Relaxed structures from a DFT study of an O vacancy holding one H in amorphous In-Ga-Zn oxide (In:Ga:Zn = 1:3:6)

They can include metastable forms and reference structures, such as a clean host or a free molecule. Learned potentials proposed many of the starting structures, and made any amorphous part.

A periodic cell (Ga21HIn7O83Zn42, charge +1), relaxed in r2SCAN:
154
Lattice="12.4726 0 0 0 12.4726 0 0 0 12.4726" pbc="T T T"
Zn 5.716 3.888 0.032
Ga 10.414 6.299 0.006
O 4.099 8.862 0.03
O 5.562 11.669 0.101
O 2.791 5.965 0.156
Zn 7.624 5.927 0.338
O 6.801 8.905 0.253
Ga 2.391 9.448 0.296
Zn 9.547 11.909 0.286
Zn 12 8.854 0.511
Ga 8.636 9.009 0.537
O 8.068 0.794 0.551
O 11.591 10.79 0.581
O 3.421 1.034 0.744
O 10.865 2.618 0.959
O 1.428 3.365 1.327
O 7.448 3.961 1.257
Zn 2.955 4.69 1.523
Zn 11.961 0.975 1.649
In 8.893 2.424 1.585
O 4.634 3.675 1.583
In 12.063 4.431 1.627
O 10.245 5.46 1.628
O 8.207 7.351 1.572
Zn 6.761 12.198 1.558
Zn 6.259 7.88 1.807
O 9.007 10.215 1.926
Ga 4.317 1.947 2.059
O 1.886 9.773 2.061
O 10.263 0.141 2.169
O 11.335 8.754 2.309
Ga 10.844 10.572 2.309
O 5.987 1.323 2.444
O 5.643 6.111 2.501
Zn 1.93 11.621 2.536
O 0.477 6.256 2.733
Ga 6.592 4.596 2.785
O 0.914 0.652 2.889
O 4.883 8.664 2.926
Zn 9.227 6.432 2.952
O 6.532 11.086 3.093
In 1.426 2.624 3.465
O 11.99 3.522 3.548
O 2.73 4.43 3.461
Ga 12.03 7.635 3.498
Zn 8.071 10.014 3.618
O 3.489 1.893 3.724
Zn 2.34 8.876 3.679
Ga 5.005 10.297 3.653
O 8.429 1.92 3.781
O 8.093 5.134 3.839
Zn 4.668 6.967 3.829
O 3.406 11.175 3.805
Ga 6.569 1.821 4.1
Zn 1.806 5.934 4.077
O 11.039 10.919 4.094
In 9.786 0.113 4.233
O 6.003 3.619 4.305
O 10.623 6.754 4.38
Zn 4.083 3.656 4.589
O 7.919 8.372 4.616
Zn 11.588 5.029 4.701
O 3.033 7.345 4.691
Zn 3.794 0.317 4.763
O 0.617 8.526 4.787
O 8.362 11.319 5.229
O 5.731 0.85 5.415
Zn 9.179 2.822 5.402
O 5.377 9.995 5.53
Zn 12.04 10.057 5.472
Zn 9.538 7.778 5.612
O 1.328 2.51 5.653
In 7.24 5.35 5.668
O 10.368 1.246 5.825
O 0.785 5.475 5.771
O 5.753 6.841 5.773
Ga 6.555 8.576 5.866
Zn 6.61 11.636 5.93
O 10.589 4.027 6.022
Zn 11.852 2.566 6.146
O 3.622 4.434 6.26
Zn 3.962 6.369 6.406
Zn 1.105 7.33 6.447
Zn 1.331 0.574 6.586
Ga 1.826 4.105 6.59
O 10.546 9.154 6.563
O 3.176 12.464 6.589
O 7.918 3.666 6.689
O 0.17 11.433 6.676
O 8.646 6.472 6.919
Zn 9.002 10.422 6.862
Zn 4.019 10.591 7.205
Zn 4.714 0.94 7.282
O 7.573 9.103 7.328
Zn 11.062 0.103 7.418
Zn 9.686 4.859 7.47
O 2.625 6.754 7.623
O 12.39 1.489 7.687
H 4.87 8.784 7.667
O 5.656 11.666 7.679
O 0.503 8.473 7.9
Zn 6.835 3.132 8.142
O 9.727 11.53 8.192
Ga 8.207 7.665 8.342
Ga 11.249 8.895 8.291
Zn 0.843 10.676 8.337
O 5.215 2.278 8.431
O 1.512 3.887 8.384
O 2.735 10.069 8.571
Zn 2.212 8.104 9.017
Zn 2.756 5.382 9.121
O 9.787 8.123 9.137
O 10.425 4.816 9.171
O 6.675 7.21 9.219
Ga 5.244 8.423 9.166
In 1.056 1.988 9.372
Ga 5.994 11.703 9.488
O 7.439 4.191 9.578
O 1.121 12.314 9.557
O 4.383 4.631 9.78
Zn 12.282 4.816 9.768
O 11.757 10.042 9.758
O 7.433 0.219 9.925
Ga 4.366 2.824 9.979
Zn 6.093 5.536 10.004
O 1.187 6.192 9.999
O 3.878 7.557 10.018
Zn 9.177 11.86 9.969
O 5.759 9.957 10.132
Zn 2.81 11.364 10.076
O 4.401 12.45 10.146
Ga 9.11 4.295 10.342
O 12.162 3.018 10.53
O 2.756 2.226 10.63
Zn 10.168 9.302 10.676
O 10.532 0.23 11.12
Zn 7.579 1.599 11.248
O 9.227 2.689 11.223
In 0.016 11.635 11.292
O 5.575 2.227 11.423
O 8.996 5.721 11.486
Ga 11.034 2.015 11.579
O 8.913 10.411 11.593
Ga 1.242 6.458 11.816
O 2.022 10.948 11.795
Ga 4.585 0.599 11.867
Zn 4.268 6.939 11.857
O 5.885 5.758 11.97
Ga 5.517 9.926 11.992
O 12.112 5.592 12.194
O 1.096 8.261 12.151
O 0.234 1.03 12.299
O 10.249 8.135 12.275
Zn 1.856 2.072 12.41

A periodic cell (Ga21HIn7O83Zn42, charge +1), relaxed in HSE06:
154
Lattice="12.4726 0 0 0 12.4726 0 0 0 12.4726" pbc="T T T"
Ga 10.401 6.307 0.021
O 4.095 8.875 0.022
Zn 5.714 3.89 0.053
O 5.558 11.668 0.088
O 2.769 5.995 0.171
Zn 7.612 5.926 0.341
O 6.804 8.913 0.258
Ga 2.385 9.446 0.289
Zn 9.553 11.892 0.286
Zn 11.992 8.873 0.519
Ga 8.637 9.017 0.535
O 8.071 0.777 0.556
O 11.573 10.807 0.59
O 3.409 0.991 0.739
O 10.829 2.622 0.953
O 1.382 3.356 1.305
O 7.461 3.94 1.288
O 4.56 3.638 1.521
Zn 2.912 4.665 1.487
In 8.883 2.377 1.608
In 12.043 4.421 1.632
O 10.27 5.489 1.645
O 8.215 7.35 1.566
Zn 6.74 12.191 1.552
Zn 11.946 0.974 1.654
Zn 6.272 7.879 1.807
O 9.016 10.206 1.931
Ga 4.302 1.929 2.038
O 1.907 9.778 2.055
O 10.249 0.154 2.196
O 11.359 8.767 2.325
Ga 10.841 10.572 2.323
O 5.972 1.318 2.431
O 5.68 6.092 2.505
Zn 1.969 11.636 2.518
O 0.468 6.248 2.743
Ga 6.675 4.621 2.82
O 0.921 0.653 2.87
O 4.912 8.665 2.932
Zn 9.243 6.456 2.962
O 6.537 11.091 3.101
In 1.418 2.617 3.446
O 2.7 4.409 3.429
O 11.99 3.521 3.541
Ga 12.039 7.633 3.504
Zn 8.078 10.03 3.63
O 3.483 1.886 3.701
Zn 2.333 8.863 3.672
Ga 5.018 10.294 3.658
O 8.422 1.919 3.782
Zn 4.704 6.971 3.824
O 3.431 11.181 3.797
O 8.128 5.163 3.89
Ga 6.562 1.821 4.077
Zn 1.81 5.916 4.073
O 11.04 10.927 4.101
In 9.791 0.113 4.247
O 6.02 3.615 4.269
O 10.637 6.768 4.394
Zn 4.097 3.666 4.512
O 7.931 8.384 4.629
Zn 11.598 5.028 4.702
O 3.048 7.324 4.659
Zn 3.806 0.325 4.755
O 0.628 8.519 4.79
O 8.371 11.33 5.237
O 5.738 0.859 5.403
Zn 9.171 2.826 5.418
O 5.392 9.996 5.529
Zn 12.047 10.056 5.477
O 1.323 2.493 5.619
Zn 9.546 7.786 5.624
In 7.263 5.376 5.704
O 10.365 1.257 5.816
O 0.806 5.449 5.773
O 5.773 6.846 5.778
Ga 6.567 8.583 5.873
Zn 6.606 11.645 5.918
O 10.592 4.032 6.027
Zn 11.857 2.569 6.138
O 3.647 4.439 6.189
Zn 3.957 6.365 6.38
Ga 1.873 4.066 6.55
Zn 1.101 7.298 6.463
O 3.182 0.009 6.58
Zn 1.331 0.576 6.572
O 10.556 9.159 6.579
O 7.898 3.674 6.686
O 0.173 11.435 6.681
O 8.664 6.478 6.937
Zn 9.013 10.427 6.872
Zn 4.009 10.628 7.208
Zn 4.729 0.952 7.274
O 7.586 9.1 7.331
Zn 11.069 0.121 7.416
Zn 9.723 4.87 7.481
O 2.642 6.749 7.623
O 12.403 1.5 7.68
H 4.881 8.792 7.665
O 5.659 11.677 7.679
O 0.503 8.449 7.908
Zn 6.827 3.138 8.15
O 9.718 11.566 8.183
O 1.65 3.799 8.333
Ga 11.261 8.88 8.296
O 5.201 2.289 8.438
Ga 8.211 7.67 8.351
Zn 0.826 10.693 8.354
O 2.724 10.092 8.565
Zn 2.258 8.129 8.978
Zn 2.722 5.348 9.103
O 9.794 8.117 9.137
O 10.393 4.829 9.206
O 6.679 7.213 9.215
Ga 5.261 8.432 9.169
In 1.058 2.009 9.361
Ga 5.986 11.703 9.487
O 7.418 4.203 9.582
O 1.098 12.334 9.571
O 11.75 10.046 9.745
O 4.365 4.634 9.801
O 7.42 0.213 9.929
Zn 12.187 4.851 9.95
Ga 4.35 2.831 9.982
Zn 6.07 5.544 10.01
O 1.171 6.137 10.016
O 3.89 7.581 10.016
Zn 9.171 11.878 9.961
O 5.772 9.96 10.133
Zn 2.786 11.384 10.08
O 4.395 12.435 10.149
Ga 9.073 4.288 10.354
O 12.146 2.996 10.522
O 2.751 2.21 10.635
Zn 10.169 9.292 10.674
O 10.525 0.224 11.124
O 9.216 2.672 11.195
Zn 7.567 1.584 11.259
In 0.005 11.648 11.297
O 5.565 2.223 11.424
O 8.994 5.7 11.513
Ga 11.015 2.007 11.579
O 8.916 10.398 11.59
Ga 1.234 6.47 11.814
O 1.988 10.933 11.785
Ga 4.582 0.601 11.859
Zn 4.252 6.939 11.852
O 5.88 5.759 11.976
Ga 5.52 9.925 11.989
O 12.09 5.591 12.167
O 1.082 8.263 12.158
O 0.208 1.028 12.305
O 10.251 8.136 12.281
Zn 1.847 2.045 12.41

A periodic cell (Ga21In7O84Zn42), relaxed in r2SCAN:
154
Lattice="12.4726 0 0 0 12.4726 0 0 0 12.4726" pbc="T T T"
Zn 5.915 3.936 0.141
Ga 10.243 6.273 0.101
O 6.893 8.595 0.068
O 5.645 11.536 0.136
O 2.654 5.963 0.158
Ga 2.398 9.431 0.303
Zn 9.606 11.931 0.345
O 8.073 0.75 0.529
Zn 11.949 8.895 0.499
Ga 8.673 9.164 0.742
O 11.592 10.873 0.669
O 3.442 0.894 0.783
O 10.87 2.731 0.844
O 1.364 3.344 1.312
O 4.501 3.58 1.37
O 7.454 3.691 1.397
Zn 2.902 4.649 1.476
Zn 11.99 1.068 1.617
In 12.005 4.466 1.642
Zn 6.834 12.17 1.599
In 8.981 2.287 1.68
O 10.146 5.522 1.74
Zn 6.309 7.792 1.861
O 9.119 10.509 2.002
Ga 4.311 1.927 2.063
O 1.907 9.798 2.058
O 10.22 0.531 2.249
O 8.221 8.014 2.194
O 11.361 8.753 2.35
Ga 10.964 10.555 2.388
Zn 2.064 11.703 2.42
O 5.93 1.21 2.518
O 5.714 6.03 2.458
O 0.461 6.251 2.749
O 0.976 0.696 2.805
Ga 6.811 4.631 2.813
O 4.836 8.612 2.849
Zn 9.195 6.582 3.027
O 6.618 10.888 2.974
O 2.714 4.47 3.428
In 1.421 2.661 3.46
O 11.949 3.531 3.541
Ga 12.026 7.611 3.545
Zn 2.366 8.826 3.613
Zn 8.063 9.741 3.582
Ga 5.039 10.254 3.579
O 3.499 1.96 3.746
O 3.534 11.282 3.654
Zn 4.731 6.91 3.823
O 8.377 1.912 3.898
O 8.195 5.183 3.934
Ga 6.523 1.862 4.122
Zn 1.801 5.956 4.122
O 11.178 11.087 4.085
In 9.737 0.123 4.254
O 6.014 3.671 4.286
O 10.627 6.777 4.462
Zn 4.085 3.764 4.587
O 3.061 7.359 4.649
Zn 3.831 0.34 4.749
Zn 11.534 5.014 4.718
O 0.619 8.531 4.803
O 7.858 8.406 4.944
O 8.383 11.321 5.256
O 5.406 10.069 5.443
O 5.733 0.881 5.458
Zn 9.155 2.79 5.474
Zn 12.028 10.055 5.463
O 1.276 2.585 5.645
O 5.712 6.741 5.64
In 7.205 5.341 5.71
Zn 9.519 7.74 5.731
O 0.705 5.543 5.777
O 10.337 1.202 5.915
Zn 6.608 11.648 5.866
O 10.556 4.018 6.074
Ga 6.388 8.564 6.132
Zn 11.817 2.574 6.22
O 3.565 4.58 6.235
O 3.148 0.01 6.549
Zn 1.352 0.68 6.495
Zn 3.912 6.619 6.491
Zn 0.931 7.425 6.526
Ga 1.794 4.197 6.582
O 10.571 9.16 6.556
O 0.238 11.487 6.568
O 7.895 3.656 6.73
Zn 8.974 10.356 6.818
O 8.58 6.459 7.038
Zn 4.192 10.352 7.167
Zn 4.676 0.856 7.315
Zn 11.121 0.025 7.375
O 4.931 8.442 7.43
Zn 9.627 4.836 7.517
O 7.566 9.161 7.532
O 2.421 6.761 7.64
O 12.395 1.46 7.699
O 5.681 11.618 7.676
O 0.458 8.77 7.954
Zn 6.802 3.06 8.136
Zn 1.138 10.753 8.091
O 10.046 11.168 8.266
O 1.421 3.886 8.357
Ga 8.255 7.702 8.43
Ga 11.178 9.322 8.399
O 5.232 2.162 8.495
O 2.889 10.062 8.607
Zn 2.204 8.161 8.997
Zn 2.623 5.369 9.117
O 10.325 4.876 9.235
O 9.833 8.202 9.174
Ga 5.269 8.343 9.216
In 1.062 1.958 9.371
O 7.355 4.216 9.539
O 6.804 7.21 9.533
Ga 6.039 11.643 9.472
O 1.155 12.25 9.502
O 4.231 4.509 9.687
Zn 12.199 4.803 9.739
O 7.528 0.12 9.872
Zn 5.873 5.398 9.88
Ga 4.371 2.718 10.041
O 1.078 6.18 10.023
O 3.863 7.465 9.982
Zn 9.267 11.772 9.964
O 5.782 9.891 10.134
O 11.694 9.985 10.138
Zn 2.847 11.368 10.108
O 4.479 12.392 10.208
Ga 8.99 4.337 10.376
O 12.127 3.003 10.456
O 2.74 2.145 10.649
Zn 10.055 9.21 10.809
O 10.518 0.236 11.129
O 9.187 2.687 11.124
Zn 7.601 1.521 11.235
In 0.031 11.613 11.276
Ga 11.002 2.043 11.529
O 5.615 2.168 11.457
O 8.837 5.808 11.504
Zn 7.298 6.93 11.568
O 8.848 10.409 11.713
Ga 1.104 6.468 11.829
Zn 4.137 6.861 11.847
O 2.05 10.945 11.82
Ga 4.677 0.511 11.941
O 5.781 5.749 11.855
Ga 5.568 9.815 11.993
O 0.239 1.022 12.248
O 11.965 5.632 12.237
O 1.058 8.274 12.188
O 10.133 8.122 12.448
Zn 1.892 2.008 12.455
O 4.106 8.808 12.466

A periodic cell (Ga21In7O84Zn42), relaxed in HSE06:
154
Lattice="12.4726 0 0 0 12.4726 0 0 0 12.4726" pbc="T T T"
Ga 10.239 6.27 0.108
O 6.898 8.601 0.067
O 5.645 11.538 0.13
Zn 5.917 3.943 0.154
O 2.651 5.982 0.171
Ga 2.395 9.433 0.298
Zn 9.6 11.914 0.337
O 8.078 0.743 0.537
Zn 11.959 8.901 0.529
Ga 8.682 9.158 0.734
O 11.591 10.876 0.678
O 3.448 0.897 0.771
O 10.845 2.726 0.844
O 1.344 3.341 1.296
O 4.491 3.576 1.359
O 7.459 3.68 1.414
Zn 2.887 4.634 1.459
Zn 11.979 1.056 1.62
In 11.994 4.455 1.642
Zn 6.818 12.172 1.6
In 8.973 2.268 1.688
O 10.162 5.529 1.744
Zn 6.323 7.783 1.855
O 9.117 10.504 1.987
Ga 4.308 1.928 2.052
O 1.919 9.797 2.053
O 8.232 8.016 2.188
O 10.212 0.532 2.273
O 11.366 8.764 2.37
Ga 10.951 10.56 2.392
Zn 2.073 11.701 2.425
O 5.924 1.218 2.511
O 5.732 6.028 2.467
O 0.977 0.697 2.798
Ga 6.82 4.628 2.823
O 0.451 6.25 2.753
O 4.87 8.62 2.852
Zn 9.201 6.58 3.029
O 6.622 10.909 2.998
In 1.413 2.656 3.442
O 2.693 4.451 3.41
O 11.956 3.536 3.531
Ga 12.024 7.607 3.552
Zn 2.346 8.821 3.617
Zn 8.057 9.739 3.574
Ga 5.047 10.256 3.584
O 3.492 1.953 3.725
O 3.543 11.279 3.654
Zn 4.76 6.931 3.829
O 8.375 1.912 3.903
O 8.189 5.195 3.945
Ga 6.523 1.865 4.109
Zn 1.801 5.942 4.114
O 11.165 11.088 4.087
In 9.738 0.125 4.267
O 6.014 3.665 4.272
O 10.629 6.778 4.467
Zn 4.084 3.757 4.55
O 3.067 7.346 4.627
Zn 3.836 0.343 4.741
Zn 11.541 5.009 4.724
O 0.62 8.524 4.804
O 7.861 8.415 4.95
O 8.393 11.337 5.272
O 5.737 0.886 5.444
O 5.415 10.071 5.444
Zn 9.143 2.786 5.495
Zn 12.031 10.057 5.462
O 1.263 2.573 5.615
In 7.223 5.362 5.716
O 5.726 6.743 5.657
Zn 9.523 7.746 5.733
O 0.718 5.53 5.779
O 10.328 1.204 5.917
Zn 6.609 11.655 5.851
O 10.556 4.016 6.079
Ga 6.393 8.57 6.138
Zn 11.813 2.566 6.218
O 3.567 4.578 6.196
O 3.153 0.036 6.539
Zn 1.351 0.678 6.483
Zn 3.9 6.593 6.465
Zn 0.927 7.411 6.541
Ga 1.809 4.165 6.551
O 10.576 9.161 6.558
O 0.24 11.486 6.569
O 7.876 3.672 6.727
Zn 8.98 10.355 6.823
O 8.594 6.46 7.042
Zn 4.209 10.367 7.169
Zn 4.69 0.865 7.303
Zn 11.128 0.027 7.374
O 4.943 8.461 7.437
Zn 9.644 4.84 7.524
O 7.577 9.15 7.532
O 2.433 6.762 7.645
O 12.402 1.46 7.693
O 5.693 11.632 7.677
O 0.461 8.774 7.951
Zn 6.793 3.074 8.144
Zn 1.123 10.76 8.107
O 1.497 3.822 8.315
O 10.051 11.17 8.266
Ga 8.27 7.701 8.43
Ga 11.183 9.32 8.396
O 5.219 2.175 8.492
O 2.891 10.093 8.595
Zn 2.281 8.196 8.952
Zn 2.583 5.333 9.102
O 9.845 8.201 9.169
Ga 5.304 8.354 9.213
O 10.287 4.882 9.262
In 1.056 1.971 9.359
O 7.331 4.226 9.55
O 6.822 7.214 9.53
Ga 6.037 11.65 9.472
O 1.139 12.265 9.509
O 4.212 4.512 9.699
O 7.526 0.116 9.876
Zn 12.118 4.824 9.884
Zn 5.847 5.408 9.892
Ga 4.356 2.723 10.037
O 1.063 6.122 10.048
O 3.896 7.491 9.981
Zn 9.266 11.766 9.96
O 5.798 9.9 10.136
O 11.7 10 10.126
Zn 2.832 11.393 10.108
O 4.48 12.385 10.214
O 12.107 2.98 10.447
Ga 8.954 4.336 10.394
O 2.728 2.137 10.638
Zn 10.09 9.19 10.814
O 10.508 0.233 11.133
O 9.176 2.685 11.118
Zn 7.6 1.509 11.242
In 0.023 11.618 11.276
Ga 10.986 2.033 11.533
O 5.607 2.169 11.45
O 8.829 5.801 11.529
Zn 7.293 6.933 11.559
O 8.865 10.387 11.699
Ga 1.106 6.47 11.836
Zn 4.129 6.873 11.844
O 2.028 10.934 11.809
Ga 4.684 0.518 11.935
O 5.779 5.758 11.86
Ga 5.572 9.819 11.99
O 11.955 5.621 12.223
O 1.054 8.269 12.2
O 0.221 1.015 12.251
Zn 1.881 1.992 12.444
O 10.147 8.114 12.455
O 4.105 8.826 12.464

A periodic cell (Ga21In7O84Zn42), relaxed in r2SCAN:
154
Lattice="12.4726 0 0 0 12.4726 0 0 0 12.4726" pbc="T T T"
Zn 5.697 3.883 0.022
Ga 10.39 6.28 0.027
O 4.083 8.866 0.001
O 5.563 11.668 0.074
O 2.775 5.978 0.172
O 6.778 8.891 0.242
Zn 7.602 5.939 0.333
Ga 2.379 9.459 0.291
Zn 9.549 11.917 0.284
O 8.073 0.821 0.537
Zn 11.986 8.844 0.498
Ga 8.61 9.007 0.575
O 11.579 10.776 0.568
O 3.416 1.038 0.742
O 10.866 2.614 0.961
O 7.416 3.979 1.241
O 1.423 3.373 1.331
Zn 2.953 4.707 1.542
Zn 6.777 12.217 1.524
In 8.881 2.473 1.559
O 4.613 3.669 1.566
O 10.197 5.414 1.637
O 8.163 7.347 1.591
Zn 11.958 0.973 1.652
In 12.051 4.426 1.654
Zn 6.178 7.885 1.783
O 9.012 10.162 1.985
O 10.262 0.117 2.142
Ga 4.302 1.949 2.073
O 1.877 9.786 2.055
O 11.364 8.747 2.307
Ga 10.841 10.556 2.308
O 5.973 1.315 2.438
O 5.58 6.121 2.466
Zn 1.946 11.652 2.513
Ga 6.555 4.626 2.771
O 0.419 6.216 2.831
O 0.915 0.675 2.884
O 4.784 8.682 2.9
Zn 9.214 6.438 2.954
O 6.568 11.045 2.987
In 1.433 2.644 3.479
O 2.721 4.454 3.471
Ga 12.007 7.651 3.54
O 11.973 3.501 3.565
Zn 2.387 8.847 3.623
Ga 5.023 10.332 3.586
O 3.491 1.932 3.743
O 8.428 1.94 3.747
Zn 8.027 9.962 3.67
O 3.467 11.286 3.689
O 8.075 5.132 3.813
Zn 4.732 7 3.897
Ga 6.565 1.849 4.082
Zn 1.833 5.965 4.125
O 11.063 10.939 4.082
In 9.783 0.117 4.204
O 5.981 3.634 4.279
O 10.565 6.798 4.396
Zn 4.071 3.709 4.641
Zn 11.587 5.065 4.677
O 3.037 7.384 4.709
Zn 3.821 0.34 4.774
O 7.783 8.413 4.765
O 0.613 8.543 4.795
O 8.375 11.353 5.215
O 5.749 0.898 5.42
Zn 9.186 2.837 5.365
O 5.421 10.135 5.425
Zn 12.034 10.07 5.473
Zn 9.447 7.827 5.624
O 1.342 2.571 5.665
In 7.251 5.362 5.656
O 5.744 6.764 5.671
O 10.382 1.266 5.785
O 0.745 5.509 5.784
Zn 6.617 11.682 5.903
O 10.58 4.051 5.995
Zn 11.862 2.6 6.109
Ga 6.367 8.613 6.093
O 3.612 4.548 6.278
Zn 3.993 6.58 6.536
Zn 1.063 7.372 6.453
Zn 1.34 0.622 6.562
Ga 1.835 4.185 6.612
O 10.542 9.172 6.569
O 0.174 11.471 6.648
O 3.156 12.468 6.571
O 7.917 3.66 6.665
O 8.64 6.47 6.946
Zn 8.986 10.442 6.851
Zn 4.112 10.419 7.183
Zn 4.675 0.892 7.311
Zn 11.066 0.127 7.382
O 4.896 8.554 7.399
O 7.624 9.139 7.416
Zn 9.685 4.864 7.453
O 12.383 1.519 7.666
O 2.508 6.714 7.653
O 5.665 11.659 7.672
O 0.505 8.573 7.899
Zn 6.82 3.121 8.099
O 9.751 11.545 8.177
Ga 11.243 8.966 8.307
Zn 0.906 10.701 8.266
O 5.202 2.268 8.415
O 1.48 3.9 8.398
Ga 8.245 7.674 8.371
O 2.76 10.085 8.594
Zn 2.26 8.149 8.977
O 10.421 4.788 9.157
Zn 2.747 5.395 9.157
O 9.834 8.105 9.164
Ga 5.294 8.355 9.178
O 6.742 7.179 9.284
In 1.05 1.98 9.361
Ga 5.994 11.686 9.473
O 1.114 12.311 9.54
O 7.431 4.136 9.576
Zn 12.294 4.782 9.698
O 4.378 4.617 9.782
O 11.716 10.064 9.812
O 7.436 0.195 9.929
Ga 4.362 2.808 9.966
Zn 6.101 5.499 10.002
O 1.157 6.161 10.026
O 3.89 7.515 10
Zn 9.191 11.86 9.953
O 5.739 9.936 10.106
Zn 2.811 11.375 10.075
O 4.407 12.455 10.137
Ga 9.104 4.285 10.332
O 12.162 3.012 10.532
O 2.75 2.217 10.625
Zn 10.144 9.287 10.712
O 10.524 0.233 11.117
Zn 7.577 1.599 11.227
O 9.229 2.693 11.236
In 0.005 11.622 11.274
O 5.572 2.223 11.412
O 8.984 5.708 11.483
Ga 11.037 2.011 11.582
O 8.893 10.408 11.631
Ga 1.221 6.454 11.827
O 2.019 10.964 11.796
Ga 4.578 0.601 11.863
Zn 4.253 6.931 11.852
O 5.869 5.753 11.959
Ga 5.509 9.925 11.97
O 1.091 8.264 12.146
O 0.23 1.019 12.296
O 12.104 5.611 12.267
O 10.218 8.116 12.308
Zn 1.846 2.075 12.415

A periodic cell (Ga21HIn7O83Zn42, net moment 1 μB), relaxed in r2SCAN:
154
Lattice="12.4726 0 0 0 12.4726 0 0 0 12.4726" pbc="T T T"
Zn 5.923 4.017 0.137
O 2.625 5.993 0.105
Ga 10.192 6.319 0.133
O 6.871 8.631 0.084
Ga 2.374 9.428 0.244
O 5.574 11.516 0.176
Zn 9.541 11.946 0.293
O 8.021 0.746 0.545
Zn 11.934 8.889 0.52
O 11.573 10.851 0.588
Ga 8.678 9.157 0.659
O 3.366 0.824 0.819
O 10.873 2.706 0.917
O 1.332 3.37 1.272
O 4.47 3.59 1.309
Zn 2.875 4.652 1.395
O 7.433 3.754 1.461
Zn 11.979 1.042 1.629
In 8.941 2.288 1.646
In 11.973 4.487 1.644
Zn 6.803 12.128 1.607
O 10.146 5.574 1.779
Zn 6.346 7.782 1.895
O 9.068 10.511 1.919
Ga 4.309 1.938 1.993
O 1.911 9.886 1.971
O 8.254 7.999 2.143
O 10.229 0.42 2.221
O 11.314 8.811 2.338
Ga 10.923 10.641 2.332
Zn 2.196 11.796 2.255
O 5.903 1.194 2.47
O 5.69 6.06 2.6
O 0.467 6.319 2.634
O 0.982 0.671 2.777
Ga 6.815 4.657 2.921
O 4.909 8.633 2.879
Zn 9.181 6.601 3.091
O 6.614 10.949 3.099
In 1.405 2.641 3.399
O 2.729 4.468 3.36
O 11.98 3.585 3.539
Ga 12.035 7.654 3.49
Zn 8.106 9.763 3.53
Zn 2.3 8.999 3.598
O 3.469 1.922 3.656
Ga 5.05 10.245 3.667
O 3.477 11.182 3.729
Zn 4.525 6.938 3.762
O 8.386 1.897 3.862
Zn 1.789 5.953 3.99
Ga 6.53 1.827 4.066
O 8.117 5.301 4.084
O 11.106 11.033 4.083
In 9.704 0.101 4.252
O 6.012 3.603 4.262
Zn 4.107 3.708 4.448
O 10.686 6.793 4.45
O 2.946 7.443 4.582
Zn 3.808 0.345 4.686
Zn 11.561 5.036 4.758
O 0.617 8.581 4.751
O 7.991 8.395 4.89
O 8.39 11.257 5.276
O 5.719 0.849 5.399
Zn 9.129 2.78 5.504
Zn 12.039 10.076 5.457
O 1.227 2.431 5.552
O 5.386 10.02 5.576
O 0.823 5.476 5.701
Zn 9.653 7.75 5.765
O 10.322 1.197 5.868
In 7.232 5.492 5.929
Zn 6.662 11.681 5.917
Zn 11.801 2.499 6.133
O 10.613 4 6.072
Ga 6.576 8.617 6.071
O 3.542 4.119 6.202
Zn 1.335 7.358 6.317
O 3.197 0.054 6.526
Zn 1.333 0.593 6.513
Ga 1.74 4.014 6.488
O 0.217 11.437 6.64
O 10.646 9.173 6.659
O 8.015 3.675 6.792
Zn 9.046 10.399 6.909
Zn 4.187 5.673 7.116
O 8.802 6.491 7.07
Zn 4.059 10.72 7.062
Zn 4.735 1.037 7.234
Zn 11.085 0.061 7.43
O 7.636 9.126 7.547
Zn 9.674 4.707 7.561
O 5.963 5.392 7.562
O 2.663 6.617 7.6
H 5.157 8.47 7.598
O 12.388 1.451 7.674
O 5.689 11.725 7.668
O 0.679 8.539 7.863
Zn 6.633 3.41 8.082
Zn 0.991 10.672 8.229
O 1.451 3.777 8.271
O 9.783 11.493 8.251
Ga 11.413 8.883 8.364
O 5.186 2.267 8.512
Ga 8.365 7.659 8.461
O 2.911 10.093 8.472
Zn 2.451 8.137 8.828
Zn 2.425 5.228 9.18
O 9.961 8.09 9.229
Ga 5.434 8.424 9.161
O 10.158 4.863 9.342
In 1.022 1.978 9.356
Ga 5.997 11.731 9.473
O 1.146 12.271 9.494
O 6.928 7.298 9.598
Zn 5.824 5.474 9.741
O 4.114 4.569 9.788
O 7.171 4.036 9.852
O 4.004 7.557 9.912
O 11.811 10.007 9.855
O 7.419 0.22 9.979
Zn 11.958 4.854 10.017
O 0.953 6.116 10.023
Zn 2.834 11.362 10.035
Zn 9.156 11.932 9.966
Ga 4.334 2.766 10.075
O 5.808 9.966 10.127
O 4.42 12.407 10.209
O 12.071 2.99 10.466
Ga 8.849 4.308 10.501
O 2.69 2.162 10.657
Zn 10.156 9.355 10.709
O 10.515 0.238 11.123
In 0.024 11.633 11.246
Zn 7.48 1.644 11.274
O 9.159 2.692 11.307
O 5.507 2.155 11.525
Ga 10.982 2.032 11.576
O 8.767 5.795 11.614
Zn 7.258 6.949 11.586
O 8.869 10.412 11.629
O 2.029 10.925 11.734
O 5.74 5.79 11.822
Ga 1.056 6.481 11.816
Zn 4.112 6.868 11.762
Ga 4.615 0.487 11.949
Ga 5.537 9.815 11.976
O 1.013 8.282 12.149
O 11.894 5.621 12.191
O 0.216 1.02 12.256
Zn 1.851 2.03 12.427
O 10.146 8.157 12.356
O 4.077 8.799 12.436
